Relaxed structures: amorphous SiO2/HfO2 with an oxide layer of 75% Ba and 25% In

Each slab has the added oxide between SiO2 below and HfO2 above. Learned potentials melted, quenched and relaxed it. DFT then relaxed only its middle, for up to 12 steps.

A slab (Ba6Hf24In2O105Si24), relaxed in r2SCAN:
161
Lattice="10.5 0 0 0 10.5 0 0 0 30" pbc="T T F"
O 0.461 9.756 5.391
O 0.655 1.933 5.496
O 9.621 7.134 5.586
O 3.019 0.403 5.823
O 9.746 4.379 5.89
Si 1.363 0.512 6
Si 9.87 8.713 6.084
O 8.379 9.39 6.074
Si 10.28 2.947 6.481
Si 9.252 5.818 6.533
O 5.738 10.232 6.503
O 7.651 5.815 6.939
O 3.642 8.702 6.941
Si 4.124 10.233 6.881
O 8.962 2.128 7.019
O 4.944 6.432 7.017
Si 7.14 9.61 7.131
O 2.16 6.698 7.48
O 0.056 8.493 7.537
O 1.25 0.537 7.616
Si 6.43 6.566 7.731
Si 3.674 7.267 7.652
O 0.745 3.134 7.796
O 6.796 8.162 7.795
O 10.139 5.967 7.89
Si 0.728 7.141 8.132
O 7.773 0.113 8.244
O 4.055 0.388 8.374
Si 8.644 1.46 8.47
Si 0.999 1.764 8.653
O 10.073 1.267 9.224
O 3.961 7.389 9.247
O 6.143 5.999 9.253
O 7.878 2.361 9.595
O 2.216 1.734 9.721
O 0.75 7.445 9.712
Si 3.188 0.394 9.758
O 2.194 9.625 9.777
Si 5.009 6.67 10.287
Si 1.144 8.732 10.597
O 9.712 3.882 10.723
Si 8.625 2.718 11.014
O 4.202 5.444 10.994
O 10.307 9.567 11.002
O 4.042 0.354 11.136
O 1.6 5.035 11.166
O 5.708 7.617 11.309
Ba 8.186 7.452 11.396
O 9.364 1.446 11.684
Si 0.145 4.671 11.833
Si 2.978 5.149 12.002
O 1.739 8.207 11.956
O 7.513 3.161 12.11
Si 9.947 0.075 12.253
O 9.94 5.985 12.353
Si 4.444 10.386 12.647
O 3.26 3.819 12.83
O 6.055 10.438 12.8
O 8.652 9.77 12.895
O 0.36 3.672 13.107
O 3.914 8.944 13.133
O 2.985 6.387 13.18
O 0.67 0.295 13.28
Si 2.598 7.987 13.277
O 3.765 0.976 13.718
In 1.922 2.49 13.688
Si 7.259 2.859 13.694
Si 7.376 10.365 13.735
O 5.632 2.782 13.873
O 7.662 6.982 13.867
O 7.834 1.369 14.131
Ba 5.2 5.344 14.554
O 1.807 8.405 14.611
O 7.814 3.934 14.699
Si 4.644 1.917 14.875
Ba 9.907 5.518 14.908
O 7.182 9.406 15.012
Si 7.505 7.787 15.219
O 0.987 1.769 15.422
O 3.45 2.9 15.396
Hf 1.091 10.201 15.395
O 5.482 1.073 15.887
O 6.248 7.201 16.07
O 8.794 7.615 16.206
O 10.055 9.917 16.464
Ba 8.359 1.966 16.835
O 2.386 10.373 16.915
In 1.989 2.724 17.005
O 5.436 4.822 17.08
O 1.048 4.546 17.153
O 8.698 4.717 17.294
Ba 5.244 9.44 17.307
Hf 7.019 5.768 17.564
Hf 9.178 8.761 17.945
O 7.849 10.25 18.151
O 7.451 7.607 18.426
O 0.503 1.753 18.564
O 3.22 2.111 18.578
Hf 10.235 4.974 18.628
O 10.281 6.962 18.67
O 4.016 7.658 18.722
Hf 1.9 0.253 18.808
Ba 3.558 5.219 18.975
O 7.135 2.039 19.124
O 0.556 9.35 19.161
O 7.013 5.33 19.554
O 3.575 10.245 19.822
O 9.11 3.753 19.918
O 1.13 4.219 19.918
Hf 7.463 0.179 20.105
O 8.778 8.971 20.225
O 6.074 9.132 20.235
O 5.026 3.6 20.334
Hf 3.966 1.92 20.439
Hf 7.05 3.447 20.433
Hf 7.273 7.352 20.412
Hf 0.174 2.551 20.46
Hf 0.189 7.852 20.503
Hf 4.098 8.335 20.486
O 2.087 7.228 20.846
O 1.948 1.446 20.926
O 5.723 1.153 21.028
O 9.022 1.268 20.991
O 9.127 6.564 21.022
O 5.402 6.764 21.032
O 0.287 2.646 22.615
O 3.784 2.648 22.613
O 7.285 2.649 22.613
O 0.289 7.899 22.609
O 3.787 7.898 22.611
O 7.289 7.899 22.61
O 0.286 0.119 22.809
O 3.786 0.121 22.806
O 7.288 0.123 22.807
O 0.283 5.371 22.809
O 3.787 5.371 22.808
O 7.284 5.371 22.808
Hf 2.036 1.235 23.097
Hf 5.537 1.235 23.095
Hf 9.038 1.236 23.098
Hf 2.035 6.485 23.093
Hf 5.536 6.486 23.094
Hf 9.034 6.485 23.095
Hf 0.285 3.899 24.199
Hf 3.785 3.898 24.197
Hf 7.283 3.898 24.197
Hf 0.286 9.146 24.196
Hf 3.786 9.149 24.195
Hf 7.287 9.149 24.195
O 2.036 2.603 24.57
O 5.535 2.602 24.567
O 9.037 2.604 24.57
O 2.035 5.044 24.62
O 5.535 5.045 24.622
O 9.032 5.044 24.623
O 2.035 7.853 24.564
O 5.538 7.854 24.565
O 9.036 7.854 24.566
O 2.037 10.294 24.623
O 5.535 10.295 24.619
O 9.035 10.295 24.624

A slab (Ba6Hf24In2O105Si24), relaxed in r2SCAN:
161
Lattice="10.5 0 0 0 10.5 0 0 0 30" pbc="T T F"
O 3.448 8.718 5.371
O 0.634 7.739 5.526
O 6.03 9.548 5.501
O 8.596 8.468 5.859
O 4.009 0.845 5.967
O 7.993 0.663 6.132
Si 2.166 7.961 6.097
Si 4.506 9.771 6.082
O 9.42 3.087 6.251
O 9.349 5.873 6.342
O 2.666 6.396 6.323
Si 7.485 9.611 6.274
O 3.148 3.468 6.435
Si 9.773 7.464 6.415
O 10.472 0.589 6.517
Si 9.185 1.55 6.81
Si 3.411 1.947 7.03
Si 2.521 4.906 7.031
Si 9.834 4.478 7.056
O 0.948 4.583 7.205
O 1.863 9.152 7.211
Si 1.078 0.036 7.573
O 2.069 1.305 7.688
O 4.611 9.432 7.68
O 7.209 9.273 7.836
O 10.144 7.732 7.992
O 4.399 2.02 8.327
O 8.902 1.745 8.411
O 3.348 5.159 8.388
O 9.188 4.302 8.545
Si 5.838 8.989 8.634
O 0.243 10.16 8.912
O 5.655 7.423 9.023
Si 10.464 8.599 9.337
Si 9.105 2.975 9.482
Si 4.115 1.994 9.921
Si 3.566 4.925 9.954
O 1.314 7.961 10.021
O 5.805 9.694 10.117
O 7.66 3.257 10.239
O 3.33 3.37 10.348
Si 6.078 6.573 10.297
O 3.148 0.786 10.384
O 5.097 5.281 10.397
O 7.633 6.203 10.423
O 9.257 8.315 10.417
O 10.29 2.756 10.475
O 5.466 1.935 10.786
O 2.474 5.717 10.833
O 10.325 6.013 10.979
Si 1.274 6.79 11.147
Si 8.93 6.884 11.207
Si 6.924 2.364 11.317
O 7.855 1.083 11.627
O 5.687 7.514 11.576
Si 5.53 9.135 11.638
Si 2.903 0.165 11.863
O 1.356 10.224 12.03
O 3.993 9.462 12.074
Ba 1.148 3.438 12.306
O 1.379 7.212 12.67
O 6.619 9.643 12.732
O 6.721 3.128 12.771
O 8.553 6.915 12.751
Si 7.879 0.164 12.949
O 3.214 1.313 12.951
O 9.309 9.928 13.14
Si 0.377 10.497 13.35
Ba 6.325 5.691 13.516
O 0.382 1.509 13.795
O 7.605 1.139 14.25
O 4.482 7.19 14.181
Si 6.644 2.483 14.311
In 2.532 7.721 14.272
Si 3.539 1.959 14.435
O 5.157 1.952 14.543
O 2.879 3.403 14.459
O 0.988 9.451 14.469
Ba 9.582 7.449 15.075
O 7.067 3.562 15.414
O 1.454 6.365 15.584
O 3.047 1.036 15.691
O 6.99 6.52 15.917
In 5.266 7.806 15.984
O 3.058 8.776 16.156
O 5.822 9.746 16.249
Ba 1.306 3.47 16.447
Hf 1.387 10.334 16.421
O 0.04 1.139 16.831
O 9.308 4.488 17.048
O 0.493 8.599 17.102
Ba 8.059 1.437 17.174
Hf 7.393 5.115 17.323
Hf 2.021 7.268 17.298
O 4.055 6.711 17.361
Hf 4.339 10.476 17.385
O 2.457 0.005 18.08
O 5.083 1.657 18.114
O 1.115 5.672 18.496
O 7.246 3.468 18.555
O 8.573 6.315 18.594
O 6.187 6.081 18.874
O 5.161 9.282 18.891
Hf 9.839 4.836 19.023
O 9.848 2.824 19.345
Hf 4.483 7.171 19.311
O 2.492 7.811 19.269
O 2.696 2.7 19.5
Ba 10.408 9.466 19.567
O 7.678 0.897 19.895
Hf 4.601 2.402 19.859
O 8.015 8.473 20.086
O 3.643 5.71 20.29
Hf 7.681 2.92 20.446
Hf 7.438 6.582 20.376
Hf 6.521 9.77 20.369
Hf 1.037 2.556 20.482
Hf 1.751 6.263 20.478
O 5.784 3.743 20.725
O 8.474 4.777 20.66
O 5.199 0.851 20.935
O 0.615 4.523 20.861
O 5.697 7.769 20.933
O 0.358 0.872 21.021
O 0.293 7.529 20.964
O 1.645 2.612 22.575
O 6.895 2.602 22.576
O 1.648 6.101 22.57
O 6.897 6.105 22.573
O 1.647 9.604 22.574
O 6.898 9.598 22.575
O 4.37 2.602 22.769
O 9.618 2.607 22.766
O 4.372 6.102 22.766
O 9.621 6.104 22.763
O 4.372 9.601 22.766
O 9.623 9.607 22.769
Hf 0.236 0.858 23.059
Hf 5.487 0.851 23.06
Hf 0.239 4.356 23.056
Hf 5.487 4.353 23.059
Hf 0.239 7.853 23.054
Hf 5.49 7.851 23.059
Hf 2.902 2.603 24.157
Hf 8.152 2.604 24.159
Hf 2.903 6.101 24.155
Hf 8.155 6.102 24.156
Hf 2.903 9.601 24.157
Hf 8.153 9.602 24.158
O 1.609 0.859 24.528
O 6.859 0.853 24.529
O 1.61 4.359 24.532
O 6.862 4.356 24.529
O 1.611 7.853 24.526
O 6.862 7.854 24.533
O 4.049 0.85 24.582
O 9.3 0.855 24.584
O 4.052 4.352 24.583
O 9.303 4.354 24.582
O 4.052 7.851 24.583
O 9.303 7.852 24.579

A slab (Ba6Hf24In2O105Si24), relaxed in r2SCAN:
161
Lattice="10.5 0 0 0 10.5 0 0 0 29" pbc="T T F"
O 6.463 9.793 5.115
O 0.962 0.732 5.168
O 8.982 10.395 5.175
O 3.79 0.089 5.396
O 9.45 2.54 5.416
O 8.366 7.775 5.353
O 7.145 3.904 5.495
O 9.337 5.275 5.725
Si 7.912 9.303 5.694
Si 9.97 1.032 5.776
O 4.889 5.607 5.799
O 4.597 8.189 5.843
Si 2.286 0.317 6.032
O 4.737 3.018 6.039
Si 5.062 9.721 5.953
Si 8.681 3.822 6.063
Si 5.747 4.28 6.23
Si 9.066 6.73 6.407
Si 4.341 6.861 6.704
O 0.046 7.358 6.737
O 1.889 9.407 6.744
O 2.49 1.681 6.906
O 2.732 6.909 7.049
Si 3.699 2.698 7.228
Si 1.471 7.931 7.301
O 7.829 9.237 7.327
O 9.979 0.842 7.392
O 5.452 10.163 7.492
O 8.748 3.639 7.683
O 8.011 6.479 7.667
O 3.157 4.156 7.769
O 6.177 4.528 7.781
O 5.326 6.929 8.013
O 4.516 2.015 8.447
O 0.675 4.201 8.407
Si 6.609 5.971 8.388
Si 6.807 9.943 8.382
O 7.686 0.76 8.837
Si 9.319 0.811 8.851
Si 9.742 3.645 8.934
O 1.118 8.126 8.895
Si 2.146 4.142 9.093
O 9.903 2.143 9.541
O 6.761 8.95 9.655
O 10.009 10.145 9.725
O 2.513 2.771 9.896
O 6.918 6.339 9.937
Si 4.204 2.547 9.967
Si 0.035 8.632 9.99
O 9.189 7.746 10.118
O 9.07 4.387 10.196
O 2.031 5.302 10.279
O 4.824 3.933 10.384
Si 7.587 7.785 10.514
O 4.486 1.237 10.895
O 0.845 8.805 11.399
Si 9.167 3.756 11.719
Ba 4.949 6.105 11.665
Si 1.44 5.073 11.81
O 0.333 3.892 11.972
O 7.252 7.897 12.048
O 8.8 2.272 12.209
O 0.708 6.411 12.359
Ba 0.636 1.028 12.476
Si 4.445 1.172 12.516
O 8.185 4.656 12.623
O 2.723 4.798 12.731
Si 1.056 7.944 12.8
O 3.238 2.221 12.947
O 3.824 10.242 12.942
O 5.854 1.509 13.181
O 2.629 8.018 13.217
O 5.125 4.138 13.291
Si 3.596 3.689 13.607
Hf 7.032 3.281 13.739
O 0.026 8.548 13.861
Ba 7.443 10.061 14.038
Si 3.464 9.154 14.126
Ba 8.997 6.199 14.533
O 4.821 8.549 14.705
O 10.14 0.36 14.775
O 7.855 2.032 15.113
O 3.281 3.727 15.132
O 7.039 4.599 15.1
O 2.418 9.816 15.184
O 0.409 4.016 15.616
In 9.995 2.146 15.898
Ba 4.813 5.838 15.87
O 1.049 7.2 15.876
O 7.354 7.949 15.933
Hf 0.541 9.272 15.879
O 5.826 0.65 16.258
In 5.675 9.167 16.755
Ba 3.319 1.842 16.875
Hf 0.961 5.461 16.894
Hf 6.91 2.315 17.094
O 0.505 0.602 17.227
O 5.341 3.519 17.244
O 9.287 5.735 17.182
O 8.836 2.922 17.402
O 9.847 8.505 17.449
O 4.068 8.149 17.452
O 2.858 4.803 17.613
Hf 7.975 7.227 17.698
O 6.394 6.11 18.002
O 7.046 8.881 18.506
O 6.775 1.121 18.674
O 0.541 4.545 18.677
O 1.621 6.996 18.775
O 1.863 2.273 19.027
Hf 9.066 4.267 18.962
Hf 5.472 4.571 19.005
O 7.147 3.669 19.106
Hf 3.307 8.07 19.227
Hf 0.498 0.891 19.257
Hf 0.068 8.136 19.284
O 1.621 9.562 19.329
Hf 2.359 4.165 19.419
O 9.3 6.485 19.678
O 4.179 3.186 19.764
O 4.139 6.19 19.803
O 4.715 9.659 19.836
O 9.508 9.893 19.844
O 9.738 2.56 19.857
Hf 6.737 10.234 19.875
O 8.088 1.021 21.441
O 8.088 4.516 21.441
O 8.09 8.014 21.438
O 2.835 1.015 21.455
O 2.836 4.504 21.462
O 2.838 8.002 21.454
O 5.358 1.016 21.638
O 5.361 4.514 21.644
O 0.116 8.017 21.645
O 5.362 8.013 21.634
O 0.113 1.017 21.65
O 0.113 4.515 21.653
Hf 4.241 2.764 21.94
Hf 9.497 2.767 21.933
Hf 4.243 6.263 21.939
Hf 9.499 6.267 21.929
Hf 4.245 9.763 21.932
Hf 9.5 9.766 21.93
Hf 1.581 1.012 23.041
Hf 6.829 1.017 23.023
Hf 1.579 4.511 23.046
Hf 6.832 4.517 23.026
Hf 1.58 8.012 23.039
Hf 6.831 8.016 23.021
O 2.872 2.757 23.419
O 8.119 2.77 23.398
O 2.871 6.261 23.414
O 8.12 6.27 23.393
O 2.872 9.758 23.402
O 8.119 9.767 23.39
O 0.428 2.764 23.47
O 5.68 2.766 23.46
O 0.428 6.267 23.466
O 5.681 6.27 23.46
O 0.429 9.764 23.467
O 5.681 9.766 23.453

A slab (Ba6Hf24In2O105Si24), relaxed in r2SCAN:
161
Lattice="10.5 0 0 0 10.5 0 0 0 30" pbc="T T F"
O 3.967 4.629 5.377
O 3.258 1.998 5.612
O 1.226 3.705 5.668
O 4.621 7.228 5.71
Si 2.859 3.557 5.972
O 6.643 5.344 6.04
Si 5.016 5.669 6.124
O 9.648 1.973 6.44
O 9.304 4.615 6.42
O 6.356 9.007 6.374
O 3.869 9.921 6.429
O 8.404 7.239 6.478
Si 4.815 8.59 6.644
O 8.76 9.915 6.601
Si 10.417 3.417 6.651
Si 8.084 5.656 6.805
Si 3.644 0.997 6.859
Si 7.81 8.662 7.006
Si 8.967 0.831 7.389
O 5.014 1.647 7.447
O 2.965 3.715 7.583
O 4.716 5.544 7.702
O 7.546 1.38 7.947
O 2.458 1.23 8.001
O 0.539 3.223 8.169
O 4.599 8.04 8.173
O 8.011 5.58 8.433
O 2.336 6.853 8.357
Si 2.073 2.758 8.535
Si 6.07 1.26 8.594
Si 3.93 6.607 8.599
O 7.625 8.585 8.639
O 9.85 0.458 8.683
O 5.637 10.237 8.963
O 10.43 6.488 9.157
O 0.984 8.976 9.249
Si 1.243 7.365 9.411
Si 8.974 5.958 9.66
O 6.028 2.324 9.834
Si 0.048 10.143 9.867
O 2.473 2.875 10.064
O 4.031 6.446 10.226
Si 7.982 8.6 10.214
O 9.01 4.693 10.599
O 8.31 7.075 10.621
Ba 4.21 9.263 10.645
O 9.329 9.409 10.652
O 1.748 7.112 10.901
O 0.904 0.405 11.006
Si 6.588 2.309 11.332
O 6.91 9.089 11.314
O 8.202 2.373 11.406
O 0.253 3.07 11.365
Si 1.832 3.307 11.485
Si 9.272 3.551 11.67
O 2.338 4.761 11.835
Si 3.107 6.23 11.755
O 6.175 0.925 12.091
O 5.854 3.467 12.162
Si 1.648 0.606 12.486
O 4.625 5.827 12.485
O 2.219 2.179 12.592
O 2.975 10.253 12.578
Si 6.724 9.977 12.686
O 2.658 7.145 13.043
Ba 0.234 8.084 12.996
O 9.178 4.074 13.182
Si 5.508 4.7 13.193
O 5.508 9.39 13.489
O 8.078 10.23 13.541
O 6.915 5.416 13.628
O 0.672 0.214 13.697
Ba 4.383 1.452 14.085
Si 8.433 5.149 14.162
O 9.25 6.512 14.274
O 4.831 4.045 14.487
Ba 4.192 7.741 14.809
Si 8.319 0.128 15.141
O 9.238 1.466 15.34
O 8.34 4.434 15.635
O 9.353 9.498 15.723
In 0.67 0.264 15.826
O 6.812 0.317 15.772
O 2.28 9.375 16.241
O 1.407 2.249 16.415
In 9.848 3.126 16.378
O 4.378 1.756 16.65
Ba 5.904 4.325 16.737
O 6.081 6.96 16.709
Ba 8.979 7.146 16.763
Hf 5.87 0.68 17.546
O 10.454 4.775 17.505
O 7.055 2.193 17.781
Hf 2.903 2.55 17.824
O 3.537 7.275 18.035
O 0.848 0.109 18.078
O 3.463 4.401 18.144
O 6.978 9.405 18.063
Hf 2.24 9.058 18.178
O 0.653 7.812 18.297
Hf 5.628 7.793 18.344
O 9.633 2.333 18.394
O 4.379 9.653 18.419
O 4.147 1.682 19.198
O 7.504 7.277 19.184
Hf 0.046 4.056 19.298
O 1.576 2.629 19.509
Hf 3.372 5.959 19.451
Hf 7.875 2.091 19.598
O 5.367 6.082 19.692
Hf 0.475 0.957 19.801
O 6.396 0.635 19.858
O 9.03 0.332 20.012
O 6.866 3.817 19.989
O 1.515 5.307 19.968
O 9.341 5.585 20.035
Hf 7.668 9.328 19.953
Hf 0.413 7.074 20.087
O 2.279 10.386 20.158
Hf 4.304 0.083 20.279
Hf 7.349 5.689 20.393
O 2.333 7.754 20.435
O 9.377 8.303 20.648
O 5.758 8.767 20.605
O 9.456 2.929 20.68
O 0.583 1.617 22.195
O 4.088 1.618 22.199
O 7.585 1.619 22.198
O 0.586 6.867 22.195
O 4.087 6.868 22.198
O 7.581 6.868 22.2
O 0.587 4.143 22.39
O 4.089 4.145 22.39
O 7.582 4.146 22.392
O 0.586 9.394 22.39
O 4.088 9.394 22.391
O 7.584 9.396 22.389
Hf 2.338 3.029 22.678
Hf 5.835 3.027 22.682
Hf 9.335 3.029 22.679
Hf 2.336 8.28 22.676
Hf 5.836 8.277 22.68
Hf 9.335 8.28 22.679
Hf 0.587 0.367 23.779
Hf 4.088 0.364 23.782
Hf 7.586 0.365 23.782
Hf 0.587 5.614 23.778
Hf 4.088 5.614 23.781
Hf 7.585 5.613 23.783
O 2.333 6.908 24.148
O 9.337 6.906 24.149
O 2.332 1.66 24.152
O 5.84 1.658 24.158
O 9.338 1.659 24.154
O 2.339 4.466 24.205
O 5.834 4.464 24.213
O 9.335 4.465 24.205
O 5.836 6.907 24.156
O 2.338 9.719 24.203
O 5.837 9.715 24.209
O 9.335 9.716 24.205

A slab (Ba6Hf24In2O105Si24), relaxed in r2SCAN:
161
Lattice="10.5 0 0 0 10.5 0 0 0 30" pbc="T T F"
O 2.502 4.258 5.372
O 5.231 5.897 5.594
O 10.445 3.09 5.79
Si 3.899 4.96 6.021
O 7.493 2.953 6.215
O 4.702 3.563 6.349
O 7.966 6.501 6.25
Si 1.437 3.488 6.385
Si 9.06 3.06 6.731
Si 6.396 6.218 6.738
O 0.376 6.528 6.763
O 2.119 2.193 7.049
O 3.147 6.063 6.994
Si 6.14 3.351 7.098
Si 9.309 6.097 7.133
O 9.16 4.525 7.375
O 5.918 7.503 7.593
O 1.319 4.409 7.745
O 6.425 4.864 7.675
Si 1.668 5.991 7.684
O 9.197 1.808 7.764
O 5.834 2.175 8.168
O 5.696 10.062 8.332
O 3.481 0.656 8.414
Si 2.323 1.757 8.601
O 9.209 6.753 8.582
Si 5.029 0.92 8.832
Si 6.169 8.598 8.753
O 7.749 8.847 8.944
O 0.892 1.212 9.123
Si 9.854 1.72 9.246
O 1.892 6.64 9.164
Si 8.87 7.915 9.624
O 2.999 2.762 9.704
O 9.661 3.134 10.029
O 5.645 7.986 10.169
O 10.08 8.787 10.155
O 9.207 0.638 10.282
O 4.969 1.099 10.454
O 0.989 4.789 10.653
Si 1.744 6.212 10.758
Si 3.993 2.367 10.918
O 8.096 7.322 10.923
O 5.031 3.531 11.157
Si 10.189 10.091 11.176
Si 10.353 3.867 11.336
O 6.447 5.546 11.426
Si 6.508 7.154 11.353
O 3.224 5.919 11.475
O 1.166 10.427 11.538
O 1.056 7.25 11.737
Ba 6.802 10.264 12.01
O 0.624 2.646 12.16
O 3.251 1.917 12.264
Si 5.798 4.373 12.289
O 9.49 4.655 12.414
O 9.246 9.865 12.533
O 6.235 7.917 12.695
Ba 2.706 9.081 12.876
Si 1.979 2.606 13.046
O 6.824 3.363 13.071
Si 3.263 5.527 13.08
Ba 9.53 7.145 13.234
O 2.311 4.21 13.307
O 4.779 4.941 13.397
O 2.946 6.707 14.072
O 5.892 1.173 14.231
Si 6.833 2.496 14.439
O 1.772 1.976 14.484
In 9.287 10.474 14.647
O 0.676 9.607 14.693
O 7.406 9.636 14.74
O 8.359 1.96 14.839
O 4.66 9.483 14.796
Ba 10.377 3.875 14.867
Si 5.985 10.252 15.217
O 10.299 6.292 15.549
O 6.29 3.258 15.753
Ba 3.702 1.952 16.222
Ba 4.08 7.42 16.224
Si 0.906 9.585 16.321
O 1.437 8.049 16.615
O 5.91 0.225 16.774
Si 0.752 6.571 16.781
O 9.884 10.103 16.783
O 2.128 10.452 16.925
O 2.024 5.537 16.982
In 7.784 2.627 17.056
O 9.218 4.056 17.105
O 0.028 6.552 18.268
O 7.792 1.165 18.483
O 4.025 1.069 18.674
O 4.114 3.769 18.681
O 7.455 6.242 18.729
O 4.233 6.307 18.68
O 4.138 9.035 18.653
O 0.583 1.149 18.76
O 7.301 3.72 18.824
O 7.576 9.133 18.783
Hf 2.465 5.015 18.95
Hf 9.219 5.012 18.9
O 0.608 9.12 18.895
Hf 5.82 10.32 18.852
O 0.659 4.027 18.962
Hf 9.404 10.338 18.976
Hf 2.308 10.395 19.054
Hf 5.809 5.139 19.28
O 2.208 6.58 20.178
Hf 7.579 7.704 20.246
Hf 4.081 7.756 20.241
O 5.896 1.256 20.326
Hf 4.079 2.406 20.269
Hf 7.614 2.358 20.335
Hf 0.586 2.476 20.272
Hf 0.47 7.675 20.258
O 9.314 1.249 20.522
O 2.333 1.318 20.543
O 9.317 6.525 20.465
O 9.229 3.801 20.64
O 2.456 3.827 20.718
O 5.814 6.562 20.669
O 2.421 9.073 20.713
O 5.782 9.08 20.653
O 9.303 9.064 20.698
O 5.755 3.79 20.796
O 0.571 2.666 22.388
O 4.069 2.666 22.388
O 7.571 2.669 22.387
O 0.572 7.917 22.39
O 4.07 7.917 22.391
O 7.574 7.918 22.39
O 0.577 5.194 22.584
O 4.075 5.193 22.584
O 7.576 5.195 22.582
O 0.575 10.442 22.584
O 4.074 10.442 22.584
O 7.575 10.444 22.581
Hf 2.325 4.078 22.874
Hf 5.826 4.08 22.872
Hf 9.325 4.08 22.872
Hf 2.324 9.329 22.875
Hf 5.825 9.33 22.873
Hf 9.325 9.33 22.874
Hf 0.575 1.415 23.972
Hf 4.076 1.415 23.972
Hf 7.576 1.416 23.97
Hf 0.577 6.665 23.974
Hf 4.077 6.663 23.974
Hf 7.577 6.664 23.973
O 2.321 2.708 24.347
O 5.822 2.709 24.343
O 9.322 2.709 24.343
O 2.322 7.958 24.349
O 5.823 7.959 24.346
O 9.325 7.959 24.347
O 2.326 0.267 24.398
O 5.827 0.268 24.397
O 9.325 0.268 24.398
O 2.328 5.516 24.399
O 5.828 5.518 24.398
O 9.326 5.518 24.398

A slab (Ba6Hf24In2O105Si24), relaxed in r2SCAN:
161
Lattice="10.5 0 0 0 10.5 0 0 0 29" pbc="T T F"
O 4.016 4.548 5.055
O 9.2 5.596 5.127
O 5.059 8.904 5.135
O 1.372 5.433 5.174
O 3.246 7.139 5.234
O 6.581 5.103 5.261
O 7.426 7.683 5.3
O 5.934 2.507 5.418
O 7.062 10.428 5.373
O 8.515 2.015 5.522
O 2.529 9.743 5.513
Si 2.9 5.617 5.642
O 0.161 3.307 5.694
Si 5.436 4.038 5.726
Si 7.759 6.128 5.709
O 0.315 0.647 5.824
Si 0.003 4.905 5.848
Si 3.629 8.592 5.806
Si 6.535 8.962 5.801
Si 7.073 1.446 5.952
Si 9.963 1.967 6.224
Si 1.467 10.311 6.597
O 5.168 4.098 7.341
O 2.956 5.472 7.267
O 7.894 6.068 7.32
O 0.84 8.974 7.316
O 10.377 5.223 7.447
O 3.792 8.636 7.442
O 6.391 8.9 7.44
O 7.075 1.338 7.571
O 2.117 0.875 7.671
O 9.82 1.981 7.844
O 5.305 6.587 7.801
O 4.625 1.343 8.15
Si 4.356 5.309 8.066
Si 5.158 8.145 8.183
Si 9.157 5.873 8.299
O 9.242 9.952 8.475
Si 10.359 8.795 8.585
O 9.675 7.364 8.664
Si 3.156 1.268 8.843
Si 9.092 0.984 8.982
Si 6.202 1.596 8.974
O 6.141 3.143 9.46
O 4.258 5.011 9.65
O 7.693 1.23 9.741
O 2.637 2.446 9.717
O 8.893 5.133 9.693
O 5.193 8.686 9.685
O 0.834 8.941 9.859
O 3.16 10.276 10.072
O 10.128 1.162 10.251
Si 5.455 4.202 10.446
O 5.463 0.809 10.539
Ba 0.673 3.568 10.612
Si 4.716 9.835 10.718
O 6.548 5.282 10.934
Si 1.859 9.499 10.928
Si 8.145 5.499 11.171
O 8.351 7.034 11.582
Si 10.051 0.413 11.743
O 4.881 3.357 11.689
O 2.596 8.315 11.692
O 9.099 9.626 11.695
O 1.146 0.021 11.93
Si 5.186 1.79 12.08
O 8.825 4.37 12.085
O 4.925 9.106 12.136
O 3.892 1.078 12.535
Si 8.881 8.228 12.641
O 9.837 1.574 12.815
O 6.543 1.678 12.88
Si 3.712 8.28 12.906
In 8.222 2.742 13.309
O 10.29 7.828 13.256
O 3.918 6.78 13.436
O 7.83 8.618 13.804
O 3.344 9.111 14.266
Ba 2.745 1.083 14.833
O 8.342 3.558 15.085
In 3.149 7.3 15.386
Ba 9.884 8.798 15.513
Ba 6.072 9.563 15.566
Ba 6.532 5.142 15.67
Ba 10.429 4.666 15.91
O 4.899 1.362 16.032
O 1.189 2.393 16.234
O 1.323 7.13 16.173
O 8.594 6.638 16.449
O 4.869 7.109 16.357
O 6.808 0.503 17.837
O 2.901 0.658 17.863
O 10.006 0.652 17.944
Hf 4.855 1.752 17.927
O 6.582 3.105 17.993
O 3.305 3.173 17.972
O 9.815 3.203 18.03
O 3.141 8.495 18.025
Hf 1.306 1.922 18.101
O 6.484 5.859 18.082
O 6.611 8.372 18.067
O 10.049 8.398 18.095
Hf 1.387 7.319 18.239
Hf 8.25 7.072 18.336
Hf 8.297 1.782 18.404
O 0.148 5.791 18.516
O 2.91 5.966 18.453
Hf 4.792 7.086 18.459
O 4.853 0.373 19.51
Hf 3.051 9.872 19.526
Hf 3.276 4.316 19.591
Hf 6.542 4.428 19.573
Hf 9.946 4.352 19.636
Hf 6.609 9.75 19.561
Hf 10.075 9.805 19.592
O 8.317 5.573 19.72
O 1.288 0.435 19.787
O 8.33 0.426 19.899
O 1.352 3.352 19.889
O 4.874 5.603 19.902
O 1.357 8.357 20.032
O 4.884 3.079 20.054
O 8.264 3.057 20.069
O 4.857 8.395 20.052
O 8.33 8.392 20.052
O 3.088 4.281 21.71
O 6.59 4.282 21.709
O 10.088 4.281 21.709
O 3.087 9.533 21.722
O 6.59 9.532 21.72
O 10.086 9.532 21.724
O 3.088 1.752 21.909
O 6.586 1.753 21.91
O 10.087 1.753 21.911
O 3.088 7.007 21.914
O 6.587 7.005 21.913
O 10.088 7.006 21.915
Hf 1.338 2.867 22.191
Hf 4.837 2.866 22.193
Hf 8.336 2.868 22.192
Hf 1.338 8.12 22.206
Hf 4.838 8.118 22.204
Hf 8.338 8.12 22.205
Hf 3.087 0.283 23.304
Hf 6.587 0.281 23.303
Hf 10.086 0.285 23.305
Hf 3.087 5.528 23.296
Hf 6.587 5.528 23.296
Hf 10.087 5.527 23.296
O 1.338 1.429 23.721
O 4.836 1.427 23.724
O 8.335 1.429 23.722
O 1.337 4.232 23.666
O 4.839 4.232 23.666
O 8.34 4.233 23.666
O 1.338 6.673 23.725
O 4.836 6.672 23.726
O 8.335 6.673 23.725
O 1.338 9.487 23.681
O 4.842 9.484 23.678
O 8.335 9.486 23.68
